Relaxed structures: Zr3Pt on amorphous HfSiO4

The learned potential PET-MAD made the oxide and the electrode by melting and quenching. DFT then relaxed the atoms toward forces of 0.1 eV/Å.

A periodic stack of oxide and electrode (Hf19O76Pt14Si19Zr43), relaxed in r2SCAN:
171
Lattice="10.5 0 0 0 10.5 0 0 0 26.0811" pbc="T T T"
O 7.317 7.764 0.194
O 6.684 2.694 0.283
O 1.784 9.677 0.618
O 5.69 9.856 0.695
Si 10.223 2.382 0.817
Hf 10.186 9.05 0.905
O 5.997 5.455 1.042
O 4.081 7.356 1.218
Si 6.865 8.885 1.242
Hf 5.554 1.343 1.297
O 3.361 4.763 1.342
O 3.55 1.246 1.532
O 10.46 7.269 1.53
O 8.29 9.704 1.483
O 1.167 2.2 1.575
Si 4.516 5.881 1.657
O 8.986 2.327 1.893
Hf 7.217 4.062 1.907
O 8.841 5.195 1.882
Hf 1.966 0.169 2.415
O 5.129 3.093 2.409
Hf 3.17 3.151 2.469
O 10.463 10.414 2.462
Si 9.794 6.271 2.639
O 6.512 8.255 2.695
O 6.739 1.055 2.795
Hf 8.611 0.611 3.15
O 4.758 5.925 3.266
O 8.871 7.285 3.525
O 2.087 8.953 3.469
O 0.398 5.665 3.658
O 7.101 4.535 3.842
Si 7.522 8.038 3.949
O 2.684 1.28 3.99
O 2.885 4.301 4.204
O 7.91 9.51 4.521
Si 3.9 5.511 4.556
O 2.992 6.824 4.932
O 9.204 1.238 4.951
O 6.8 7.049 5.014
Si 2.34 8.39 4.96
Si 6.654 5.432 5.07
Si 3.056 0.765 5.523
O 5.11 5.17 5.624
Hf 1.018 5.692 5.568
O 3.167 9.609 5.645
O 9.955 4.033 5.787
O 1.085 7.84 5.874
O 4.391 1.444 6.05
Hf 10.401 2.095 6.302
O 1.727 1.182 6.387
O 7.452 4.951 6.43
Zr 8.022 0.08 6.5
O 9.848 6.265 6.701
Si 9.026 4.867 6.857
Pt 2.693 4.371 7.71
Zr 5.178 1.878 7.872
Zr 5.54 4.869 8.026
Zr 0.223 7.857 7.989
O 9.138 4.259 8.348
Pt 9.773 10.217 8.39
Zr 1.647 1.122 8.588
Pt 6.859 10.255 8.834
Zr 6.299 7.539 8.907
Zr 8.607 2.114 9.02
Zr 0.681 4.001 9.319
Zr 3.139 6.417 9.416
Zr 4.138 9.989 9.623
Zr 8.433 5.569 10.05
Pt 1.465 8.996 9.977
Pt 6.322 3.122 10.201
Zr 3.543 2.852 10.389
Zr 8.841 8.724 10.558
Zr 0.546 6.418 11.065
Pt 5.525 8.381 11.31
Zr 0.457 0.961 11.409
Zr 5.738 5.583 11.38
Zr 6.708 0.512 11.524
Pt 3.148 0.504 11.873
Pt 0.52 3.556 12.133
Zr 2.956 8.138 12.098
Zr 8.356 3.133 12.234
Zr 2.876 5.047 12.436
Pt 8.629 6 12.79
Pt 8.994 10.447 12.863
Zr 5.137 2.704 13.037
Zr 7.306 8.258 13.424
Zr 10.397 8.08 13.611
Zr 2.417 2.241 13.838
Zr 4.662 9.95 14.001
Zr 0.148 4.823 14.513
Zr 7.056 1.114 14.648
Zr 5.215 6.657 14.716
Zr 9.932 1.82 14.833
Zr 7.412 4.229 14.752
Zr 2.387 7.031 14.818
Zr 1.715 10.187 15.081
Zr 3.812 4.27 15.47
Pt 9.092 9.513 15.558
Zr 8.194 6.491 16.115
Zr 4.582 1.364 16.41
Pt 3.88 8.765 16.41
Zr 6.574 9.177 16.607
Zr 0.443 7.854 16.811
Zr 1.721 2.45 16.964
Pt 1.239 5.202 16.971
Pt 7.575 1.571 17.315
Zr 9.39 3.632 17.322
Zr 6.13 4.393 17.599
Zr 10.064 0.339 17.659
Zr 3.512 6.382 17.721
O 7.468 6.143 18.131
Zr 2.467 10.124 18.122
O 6.975 8.776 18.741
Si 7.407 7.294 19.295
O 5.237 0.497 19.671
Hf 7.139 0.144 19.761
O 6.191 3.908 19.787
O 8.923 7.444 19.853
O 3.288 6.552 19.973
O 10.226 9.797 20.336
O 2.766 10.495 20.336
Hf 5.03 5.489 20.396
O 6.404 6.839 20.477
O 0.886 7.452 20.526
O 8.8 3.885 20.636
Si 9.991 8.214 20.742
Si 4.14 0.804 20.787
Si 7.283 3.327 20.815
O 7.649 1.723 20.993
O 3.775 2.351 20.986
O 1.499 4.83 20.993
Si 1.993 6.353 20.965
O 0.738 2.264 21.366
O 7.589 9.487 21.436
Hf 1.101 0.266 21.452
O 4.018 4.841 22.01
Hf 2.421 3.399 22.054
O 4.641 0.176 22.224
Hf 9.461 2.741 22.151
O 6.859 3.712 22.348
O 9.62 8.187 22.366
O 2.318 6.771 22.535
Si 8.094 8.812 22.799
O 1.47 9.394 22.822
O 10.284 0.814 23.199
O 2.521 1.355 23.196
O 10.045 4.08 23.37
O 7.358 7.516 23.389
Si 4.053 0.835 23.582
O 8.267 2.062 23.947
O 2.466 4.057 23.915
Hf 3.597 5.618 23.873
Hf 0.952 7.605 23.922
O 8.179 9.941 24.026
O 5.053 1.917 24.203
Si 9.109 0.732 24.328
Hf 6.548 3.236 24.311
O 5.405 4.877 24.493
O 4.853 7.382 24.536
Hf 1.536 10.365 24.641
O 3.643 10.256 24.743
Si 9.655 4.75 24.805
O 10.21 6.237 24.794
O 7.991 4.814 24.93
Hf 6.679 6.519 24.918
O 10.402 9.06 25.013
O 2.396 6.788 25.107
Hf 3.55 8.347 25.676
O 9.958 1.012 25.794
O 10.173 3.687 25.951

A periodic stack of oxide and electrode (Hf19O76Pt14Si19Zr43), relaxed in r2SCAN:
171
Lattice="10.5 0 0 0 10.5 0 0 0 26.0481" pbc="T T T"
Hf 9.81 4.242 0.082
O 3.531 4.95 0.149
O 8.539 0.519 0.217
O 1.532 7.216 0.203
O 5.016 0.355 0.411
O 2.299 10.137 0.375
O 1.191 3.731 0.476
O 7.201 8.287 0.908
Si 2.705 3.844 0.975
Hf 5.384 8.908 0.979
O 3.441 2.331 1.057
Hf 0.956 8.988 1.162
Hf 8.472 6.88 1.451
Si 9.151 1.038 1.615
O 9.371 2.634 1.601
O 0.029 0.26 2
O 6.172 3.252 1.999
O 9.514 5.039 1.951
O 6.965 5.801 2.097
Hf 5.076 1.668 2.165
O 4.082 8.075 2.26
O 2.776 4.366 2.515
O 9.892 7.943 2.586
O 5.809 10.212 2.684
O 8.086 0.687 2.767
Si 6.525 4.527 2.952
O 1.875 9.322 3.068
Hf 9.663 3.631 3.537
Si 3.217 8.507 3.519
Si 7.14 10.17 3.592
O 1.232 2.586 3.668
O 5.255 5.029 3.837
O 7.734 8.662 3.757
Si 2.025 4.019 3.878
Hf 0.809 0.617 3.986
O 7.702 4.018 4.006
O 4.793 1.847 4.073
Si 9.317 8.328 4.085
O 0.74 4.978 4.164
O 2.704 7.267 4.445
O 4.079 9.446 4.552
O 9.972 9.658 4.732
O 7.008 0.292 5.074
O 3.088 4.076 5.087
O 9.296 7.103 5.138
Si 4.569 4.73 5.258
O 2.054 0.301 5.474
O 9.695 3.705 5.701
Hf 5.717 1.618 5.895
Si 3.352 9.988 5.898
Si 3.014 7.021 6.02
O 5.549 3.724 6.06
Hf 10.376 5.588 6.098
O 4.369 6.133 6.086
Zr 7.732 4.008 6.452
Zr 9.101 0.227 6.575
O 1.737 6.307 6.667
O 3.158 8.538 6.722
O 4.358 0.4 6.79
Zr 7.816 6.943 6.958
Pt 7.356 1.875 7.997
Zr 0.102 2.915 7.958
Pt 0.73 0.125 8.401
Zr 6.828 9.543 8.503
Zr 1.345 5.76 8.77
Zr 2.705 8.851 8.907
Zr 4.23 1.077 9.04
Zr 9.781 8.299 8.958
Zr 8.772 5.057 9.237
Zr 5.863 3.84 9.281
Pt 6.606 7.059 9.431
Pt 3.044 3.531 9.456
Zr 9.067 0.811 9.799
Zr 4.031 6.306 9.957
Pt 6.444 0.791 10.586
Zr 1.608 1.395 10.784
Pt 10.169 3.217 10.848
Pt 9.989 6.508 11.174
Zr 4.817 8.939 11.193
Zr 8.126 8.627 11.391
Zr 1.96 4.726 11.659
Zr 1.585 8.126 11.652
Zr 6.737 5.713 11.776
Zr 7.447 2.939 11.875
Zr 4.355 2.753 12.161
Pt 3.095 0.017 12.488
Pt 4.146 6.428 12.598
Zr 9.273 0.895 12.934
Zr 6.263 0.012 13.217
Zr 9.582 4.645 13.225
Zr 1.539 2.783 13.747
Pt 1.497 6.152 13.848
Zr 9.716 7.697 14.079
Zr 6.421 7.672 14.179
Zr 1.03 10.259 14.418
Zr 3.378 8.293 14.48
Zr 3.885 4.707 14.665
Zr 7.148 4.979 14.848
Zr 3.694 1.114 14.997
Zr 6.652 2.143 15.02
Pt 9.453 2.579 15.193
Zr 8.572 10.062 15.542
Zr 0.334 5.126 16.085
Zr 5.689 9.848 16.236
Pt 2.5 6.681 16.6
Zr 8.274 7.03 16.618
Pt 2.632 3.647 16.726
Zr 0.898 1.634 16.773
Zr 5.096 6.576 16.797
Pt 5.709 3.97 17.138
Zr 0.311 8.449 17.087
Zr 2.891 9.501 17.154
Zr 8.288 3.776 17.443
Zr 4.355 1.909 17.849
O 0.444 1.105 18.945
O 0.638 9.024 19.242
O 7.96 4.568 19.555
O 10.364 3.766 19.65
O 4.79 2.38 19.941
O 9.844 6.444 19.94
Si 0.625 2.403 20.006
Hf 5.936 4.136 20.026
Si 0.108 10.371 20.132
O 2.2 2.566 20.238
Si 9.361 4.946 20.277
O 9.11 9.752 20.4
O 4.62 5.493 20.585
Hf 0.529 7.697 20.931
Si 3.571 2.043 20.971
O 2.558 7.964 21.027
O 10.326 1.458 21.107
O 3.455 0.477 21.286
O 0.946 9.896 21.561
O 1.334 5.746 21.713
O 6.704 3.812 21.828
Hf 3.373 6.304 21.794
O 9.433 4.761 21.912
O 7.089 7.678 21.852
O 6.671 0.06 22.017
Hf 8.237 9.275 22.054
O 3.809 3.023 22.215
Hf 2.946 9.479 22.494
O 0.928 3.193 22.612
O 9.879 7.905 22.638
Si 0.412 4.712 22.657
O 4.536 7.849 22.66
Hf 0.465 1.293 23.104
Si 6.104 7.633 23.135
Si 6.131 0.045 23.528
O 9.198 0.041 23.475
O 3.39 5.197 23.547
Si 3.757 3.581 23.741
Hf 6.831 4.335 23.711
O 2.058 7.709 23.692
O 4.523 0.091 23.769
O 1.974 0.207 23.81
O 6.279 6.235 23.892
O 6.62 8.991 23.982
O 0.34 5.275 24.169
O 7.025 1.151 24.346
O 5.228 3.459 24.375
O 9.871 2.036 24.64
O 2.764 2.641 24.565
Hf 0.102 7.414 24.555
Si 8.612 0.976 24.73
O 8.178 3.89 25.021
Hf 3.137 6.628 25.219
Hf 3.352 0.889 25.402
O 4.49 7.926 25.553
O 10.17 8.926 25.701
O 9.276 6.324 25.775

A periodic stack of oxide and electrode (Hf19O76Pt14Si19Zr43), relaxed in r2SCAN:
171
Lattice="10.5 0 0 0 10.5 0 0 0 25.879" pbc="T T T"
O 6.247 2.432 0.161
O 5.27 9.027 0.186
Hf 8.004 3.277 0.384
Hf 9.55 6.827 0.617
Hf 0.706 2.013 0.729
O 2.8 5.63 0.899
O 0.613 8.105 0.866
Si 1.822 9.152 0.906
O 7.666 9.94 0.954
O 9.321 2.206 1.414
O 1.128 0.001 1.694
O 2.366 2.558 1.656
Si 4.727 8.669 1.721
O 5.069 7.108 1.904
O 8.245 7.416 1.92
O 3.134 8.883 1.853
O 10.132 5.573 2.066
O 4.689 3.723 2.394
O 7.463 3.664 2.388
Hf 3.815 5.78 2.508
O 5.628 9.535 2.735
Si 3.363 2.761 2.872
Hf 7.839 9.062 2.861
Si 6.109 3.836 3.264
O 9.747 9.435 3.258
Si 0.484 10.428 3.283
O 0.003 1.438 3.578
O 3.904 1.452 3.563
Hf 8.599 2.124 3.59
O 7.508 0.509 3.685
Si 9.935 5.655 3.652
O 2.733 6.879 3.67
O 2.737 3.952 3.848
O 5.904 5.37 3.803
O 0.164 4.297 4.241
O 8.432 5.551 4.228
O 6.275 2.615 4.271
O 1.636 10.017 4.321
Hf 5.422 0.386 4.359
O 0.178 6.937 4.352
O 7.101 7.866 4.47
Si 7.051 6.272 4.69
Si 1.699 6.952 4.88
Si 1.566 4.131 5.033
O 4.142 9.456 4.978
O 8.666 2.595 5.5
Si 2.654 9.652 5.535
O 1.944 5.569 5.743
O 2.066 8.126 5.959
O 1.613 2.929 6.074
O 4.997 1.094 6.238
O 6.71 6.001 6.242
O 4.825 3.661 6.276
Hf 6.783 2.256 6.408
O 2.653 0.196 6.776
Hf 3.484 2.323 6.912
Zr 10.003 1.698 7.099
Zr 6.945 8.058 7.228
Pt 7.834 0.13 7.688
Zr 5.393 4.936 7.764
Zr 2.796 6.815 7.873
Zr 4.887 10.166 8.032
Zr 8.602 4.445 8.14
Zr 10.012 9.069 8.148
Zr 1.089 3.602 8.73
Zr 1.918 0.485 9.014
Pt 8.146 6.909 9.209
Zr 6.688 2.181 9.341
Pt 3.966 2.57 9.556
Zr 0.326 6.253 9.638
Zr 5.182 7.684 9.872
Zr 7.288 9.706 10.249
Zr 2.351 8.414 10.261
Zr 9.821 1.197 10.354
Zr 6.643 4.882 10.509
Zr 3.233 5.335 10.509
Pt 10.015 8.919 10.721
Zr 9.485 4.125 11.233
Zr 4.365 0.214 11.257
Zr 1.791 2.718 11.425
Pt 7.554 2.088 11.827
Zr 8.085 6.805 12.051
Zr 4.687 3.097 12.474
Pt 5.128 5.851 12.455
Zr 1.365 10.229 12.518
Zr 0.42 7.001 12.653
Zr 3.213 7.797 13.064
Zr 5.915 8.503 13.055
Zr 8.893 9.511 13.199
Zr 9.963 1.885 13.699
Pt 2.433 2.138 13.911
Zr 7.511 4.058 13.854
Zr 6.682 0.93 13.976
Pt 10.014 4.904 14.095
Zr 2.267 4.866 14.233
Zr 3.766 10.418 14.792
Zr 5.412 5.694 15.045
Zr 8.536 7.195 15.122
Pt 5.063 2.895 15.246
Zr 1.039 8.451 15.19
Pt 6.539 9.029 15.688
Pt 1.028 0.635 15.864
Pt 3.69 7.987 16.106
Pt 7.683 2.336 16.191
Zr 8.91 10.447 16.17
Zr 10.211 3.428 16.316
Zr 2.975 2.405 16.708
Pt 8.093 5.161 16.759
Zr 5.612 0.61 17.098
Zr 3.314 5.518 17.15
Zr 5.947 7.287 17.577
Zr 2.452 9.755 17.669
Zr 5.968 3.883 17.777
O 1.879 5.709 18.559
Hf 8.338 5.668 19.221
O 7.296 7.435 19.362
O 1.004 8.222 19.351
Si 1.14 6.579 19.636
O 6.861 4.401 19.769
O 9.002 9.384 19.809
O 6.098 9.761 19.775
O 10.139 6.064 19.928
Si 7.487 8.856 20.14
O 3.345 10.344 20.095
O 0.784 0.103 20.257
Si 0.037 9.156 20.355
O 4.451 7.891 20.633
Si 4.665 9.477 20.612
O 2.206 2.353 20.652
Si 2.151 0.752 20.853
O 2.032 6.322 21.045
O 5.832 2.03 21.159
O 4.196 4.578 21.462
Hf 6.198 3.937 21.598
Hf 2.254 4.088 21.682
O 7.377 8.7 21.725
O 0.111 8.431 21.797
O 8.348 3.648 22.246
Hf 4.193 6.614 22.175
O 4.79 9.991 22.164
O 6.177 5.94 22.312
O 2.147 0.507 22.492
O 0.524 4.892 22.463
O 8.069 0.946 22.595
O 10.479 1.999 22.6
Hf 6.103 0.956 22.753
Hf 1.086 7.02 22.85
Si 8.905 2.242 22.901
O 2.769 8.133 22.988
O 8.758 6.409 23.053
Hf 7.138 7.518 23.251
Si 1.35 1.614 23.409
O 2.247 2.984 23.386
O 2.797 5.611 23.403
O 5.923 2.937 23.55
Hf 9.54 4.83 23.81
O 5.087 7.605 23.758
Hf 4.059 9.33 24.121
O 6.594 9.74 24.132
O 4.616 0.99 24.391
O 8.853 2.743 24.479
O 0.384 6.287 24.668
O 1.02 1.104 24.891
Si 5.086 2.49 24.906
Hf 2.356 4.653 25.126
O 7.791 7.842 25.229
O 3.96 3.523 25.334
O 2.519 9.44 25.366
O 0.664 3.714 25.57
Si 6.936 9.204 25.635
O 8.533 5.109 25.658

A periodic stack of oxide and electrode (Hf19O76Pt14Si19Zr43), relaxed in r2SCAN:
171
Lattice="10.5 0 0 0 10.5 0 0 0 26.0671" pbc="T T T"
O 8.898 2.529 0.048
O 5.163 5.958 0.026
Si 10.416 2.097 0.319
O 3.517 3.75 0.402
O 2.957 0.132 0.473
O 10.497 0.491 0.523
O 6.284 2.937 0.607
O 9.423 7.095 0.556
Hf 4.575 1.944 0.738
Si 7.796 3.196 1.032
O 1.376 5.096 0.991
O 8.153 4.733 1.194
Hf 0.69 6.913 1.385
O 6.497 7.822 1.386
O 8.904 9.335 1.587
O 3.002 6.828 1.697
O 0.388 2.67 1.787
O 1.145 9.139 1.84
Si 10.235 10.133 1.883
O 5.815 0.711 1.987
Si 2.681 9.961 1.987
Hf 8.072 6.494 2.09
O 4.018 9.134 2.139
Hf 2.314 3.645 2.199
O 3.309 1.981 2.271
O 8.044 2.285 2.484
O 9.945 6.406 2.971
Si 6.702 1.458 3.108
O 3.591 4.796 3.201
Hf 5.606 8.845 3.228
O 10.177 0.458 3.27
Si 3.387 6.396 3.266
O 7.098 5.389 3.485
O 7.585 7.975 3.644
O 2.374 10.468 3.563
Hf 10.063 2.556 3.696
O 0.988 4.064 3.775
O 4.69 7.19 3.79
O 7.206 0.179 4.036
O 5.964 2.521 4.021
O 1.977 6.678 4.088
O 9.067 4.057 4.641
Hf 0.354 5.72 4.744
O 4.731 9.873 4.705
Si 3.344 0.136 4.908
Si 7.741 4.989 4.864
Si 8.408 7.969 5.026
O 9.922 8.502 5.029
O 0.694 1.875 5.176
O 3.51 1.669 5.428
Hf 0.397 10.293 5.411
O 8.549 6.372 5.475
Si 7.457 0.136 5.679
O 8.967 0.685 5.844
Hf 5.239 2.817 5.884
O 6.745 4.397 5.992
O 7.424 8.967 5.97
O 2.34 9.971 6.048
O 6.354 1.059 6.407
O 0.731 4.663 6.424
Hf 1.869 2.956 6.581
O 3.691 3.861 6.671
Zr 9.768 1.176 7.885
Zr 6.572 8.151 8.045
Zr 7.153 4.575 8.148
Zr 2.243 -0.001 8.239
Zr 10.379 4.953 8.374
Zr 6.252 1.466 8.601
Zr 4.167 3.734 8.727
Zr 10.204 8.274 8.88
Pt 5.253 6.167 9.426
Zr 1.321 2.881 9.872
Pt 4.035 1.162 10.064
Zr 8.684 2.568 10.112
Zr 7.86 9.997 10.063
Pt 0.085 0.207 10.216
Zr 2.509 6.071 10.163
Pt 2.032 8.68 10.233
Zr 7.739 6.963 10.424
Zr 4.747 8.945 10.515
Zr 6.312 4.15 11.198
Zr 9.731 4.981 11.513
Zr 10.266 8.06 11.927
Zr 3.597 3.136 11.989
Zr 2.168 0.274 12.067
Zr 5.981 0.992 12.333
Pt 7.024 8.883 12.376
Pt 1.653 5.42 12.509
Zr 4.949 6.363 12.578
Zr 9.345 0.687 12.69
Pt 8.15 3.074 12.857
Zr 0.877 2.903 13.32
Zr 7.727 6.133 13.531
Zr 2.728 7.756 13.481
Pt 0.914 9.643 14.264
Pt 3.407 4.523 14.358
Zr 5.886 3.471 14.515
Zr 8.672 8.94 14.478
Zr 3.419 1.525 14.665
Zr 5.482 8.723 14.657
Zr 0.126 6.401 14.849
Pt 7.864 1.377 15.077
Zr 9.18 3.806 15.325
Zr 0.112 1.099 15.902
Zr 4.511 6.272 16.048
Zr 1.715 4.105 16.306
Zr 2.949 9.258 16.285
Zr 5.481 0.802 16.479
Zr 7.776 6.736 16.5
Pt 6.967 4.113 16.919
Pt 7.738 9.7 16.852
Zr 10.327 8.721 16.966
Pt 2.662 1.503 17.27
Pt 1.967 6.91 17.278
Zr 4.447 3.48 17.61
Zr 8.193 1.75 17.918
Zr 5.553 8.589 17.852
Zr 10.097 5.217 18.031
Zr 0.765 2.287 18.892
O 10.355 8.624 19.116
Si 1.266 7.57 19.393
O 6.649 1.52 19.767
O 4.683 3.367 19.803
O 8.415 10.332 19.753
O 0.39 6.263 20.084
Si 9.901 9.83 20.091
O 0.501 0.508 20.236
Si 6.031 2.844 20.541
Si 7.073 0.16 20.602
O 1.639 3.279 20.565
O 1.959 8.448 20.597
O 5.935 9.473 20.569
O 7.194 3.903 20.84
O 3.116 0.765 21.362
Hf 3.373 2.699 21.459
Hf 0.912 4.94 21.564
O 9.999 9.158 21.575
O 3.032 5.201 21.672
Hf 1.641 10.102 21.769
O 4.64 7.48 21.871
O 5.404 2.324 21.971
Si 5.775 8.648 22.037
O 7.477 0.484 22.098
O 7.258 8.045 22.268
O 8.908 5.671 22.469
Si 4.144 6.053 22.493
Hf 9.19 7.644 22.634
Hf 7.311 4.531 22.689
O 0.253 3.631 22.926
O 5.451 5.231 22.905
O 0.826 6.762 22.871
O 0.946 0.936 23.156
O 5.225 9.714 23.167
O 2.71 2.879 23.318
Si 1.154 2.472 23.626
O 2.311 8.937 23.578
Hf 6.592 1.164 23.743
O 7.412 2.951 23.785
O 3.264 6.42 23.905
Si 1.857 7.384 23.928
O 9.662 8.518 24.279
Hf 3.8 9.912 24.716
O 4.802 1.146 24.901
O 7.529 0.026 25.026
O 7.056 7.564 25.01
O 0.927 2.568 25.249
O 1.627 7.187 25.514
O 4.605 8.439 25.599
Hf 8.405 8.89 25.696
Hf 3.221 5.686 26.045
Si 5.807 7.419 26.007

A periodic stack of oxide and electrode (Hf19O76Pt14Si19Zr43), relaxed in r2SCAN:
171
Lattice="10.5 0 0 0 10.5 0 0 0 26.4215" pbc="T T T"
O 4.78 2.99 0.057
Hf 7.875 6.391 0.092
O 1.089 9.675 0.239
O 4.132 8.396 0.327
O 9.726 2.727 0.596
O 6.595 4.922 0.626
Si 5.343 4.061 1.122
O 7.459 7.951 1.224
O 8.966 10.386 1.21
O 5.532 10.355 1.26
O 4.122 5.191 1.481
O 9.243 5.683 1.629
Hf 0.273 7.046 1.672
Si 4.379 9.319 1.688
Si 1.428 10.071 1.761
O 2.436 6.96 1.973
Hf 7.205 9.69 2.084
O 2.96 9.8 2.246
O 1.04 1.051 2.286
O 7.457 1.282 2.435
Hf 9.513 1.836 2.353
O 5.584 3.275 2.507
O 0.518 8.945 2.614
Si 3.192 5.766 2.767
O 5.191 8.537 2.886
Si 6.768 2.479 3.272
O 8.095 3.433 3.295
O 2.124 4.756 3.327
Hf 8.594 5.406 3.598
O 9.939 7.025 3.596
O 0.119 3.045 3.658
O 9.771 0.44 3.989
O 4.115 6.302 4.036
O 7.612 8.956 4.026
O 6.958 6.213 4.085
Hf 9.663 9.006 4.279
Hf 1.258 1.475 4.511
O 6.264 1.822 4.638
Hf 5.852 7.782 4.607
O 3.185 1.34 4.753
Hf 0.897 4.388 4.934
O 4.517 3.933 5.197
O 9.509 5.044 5.372
Si 4.06 5.417 5.482
Hf 4.693 2.063 5.755
O 4.965 8.952 5.933
O 2.512 5.369 5.994
O 10.306 8.918 6.148
O 0.66 0.832 6.308
O 5.157 6.264 6.327
O 2.462 9.438 6.598
Si 4.011 9.562 7.093
Si 0.926 9.845 7.065
O 4.489 0.625 7.272
Zr 9.256 5.014 7.477
Pt 7.243 3.015 7.644
Zr 10.374 2.109 7.905
Zr 1.901 4.6 7.941
Zr 5.942 5.307 8.128
Zr 9.209 8.746 8.315
O 4.198 8.807 8.559
Pt 0.563 6.836 8.848
Pt 7.603 0.533 9.004
Zr 5.016 1.874 9.027
Pt 2.169 2.167 9.266
Zr 3.126 7.205 9.747
Zr 6.202 8.768 9.686
Pt 3.736 4.487 9.819
Zr 1.02 10.237 9.787
Zr 8.011 3.268 10.098
Zr 8.229 6.517 10.164
Zr 0.456 4.672 10.664
Zr 3.653 9.848 10.898
Pt 10.373 2.104 11.101
Zr 5.576 6.155 11.079
Zr 8.826 10.224 11.234
Zr 0.173 7.875 11.355
Pt 5.737 3.356 11.458
Zr 3.138 2.325 11.796
Zr 6.064 0.568 11.885
Pt 7.784 8.066 12.564
Zr 3.004 5.296 12.785
Zr 1.133 0.438 12.865
Zr 7.421 5.312 13.014
Zr 8.331 2.142 13.15
Zr 5.2 8.211 13.212
Zr 2.136 8.275 13.557
Zr 0.535 3.405 13.689
Pt 3.928 0.27 13.895
Zr 10.318 6.186 13.859
Zr 5.568 2.9 14.101
Zr 9.652 9.095 14.417
Pt 4.915 5.714 14.742
Zr 2.962 2.999 15.009
Zr 6.7 10.364 14.996
Pt 9.48 1.479 15.421
Zr 8.059 4.256 15.613
Zr 1.503 0.433 15.744
Zr 7.193 7.295 15.727
Zr 2.35 5.774 15.864
Zr 4.288 8.511 16.128
Pt 1.262 8.2 16.221
Pt 0.271 4.052 16.401
Zr 4.318 1.031 16.699
Pt 6.841 1.999 16.719
Zr 5.137 4.33 17.031
Zr 9.879 6.543 17.029
Zr 9.207 10.13 17.312
Zr 1.885 2.471 18.026
Zr 6.337 9.437 18.032
Zr 8.993 2.747 18.126
Zr 2.203 9.726 18.31
Hf 7.16 6.153 18.717
O 5.282 5.169 19.063
O 9.223 6.985 19.06
O 0.037 9.412 19.133
O 8.221 4.493 19.443
O 6.602 7.771 19.836
O 1.685 1.039 19.908
Si 9.821 8.177 19.953
O 3.096 3.15 20.068
Hf 10.147 0.719 20.216
O 9.392 2.556 20.486
Hf 3.919 4.978 20.513
O 2.246 5.927 20.569
O 8.676 9.036 20.732
Si 8.988 4.103 20.829
Si 2.69 1.831 20.951
O 10.318 4.982 21.043
O 0.367 7.614 21.01
Si 7.135 8.621 21.125
O 6.25 9.941 21.149
O 3.958 0.982 21.386
Si 0.889 6.139 21.421
O 0.051 0.048 22.03
O 4.871 5.831 22.048
O 8.013 4.244 22.108
O 6.69 1.986 22.338
O 1.826 2.213 22.265
Hf 5.423 0.546 22.567
O 7.199 7.98 22.607
O 3.284 4.162 22.815
O 1.065 6.202 23.01
Si 7.163 3.301 23.137
Si 4.59 5.029 23.431
Si 2.106 3.217 23.51
Si 0.563 10.268 23.516
O 5.853 4.067 23.697
O 2.183 10.24 23.673
O 5.277 9.203 23.918
O 0.672 3.75 23.951
Si 6.768 8.431 24.136
O 10.496 8.796 24.08
O 4.755 1.202 24.362
O 8.08 2.903 24.391
O 10.33 0.743 24.621
Hf 0.449 6.911 24.727
O 4.129 5.653 24.834
O 7.805 9.479 24.818
O 2.749 2.75 24.905
O 2.405 7.818 24.944
O 6.735 7.092 25.013
Hf 3.472 9.606 25.008
Hf 9.705 3.506 25.237
O 9.333 5.493 25.185
Si 3.963 1.924 25.581
Hf 9.561 9.794 25.832
O 3.351 0.621 26.306
Hf 3.21 6.602 26.299
O 1.29 6.004 26.383
O 9.774 7.742 26.405
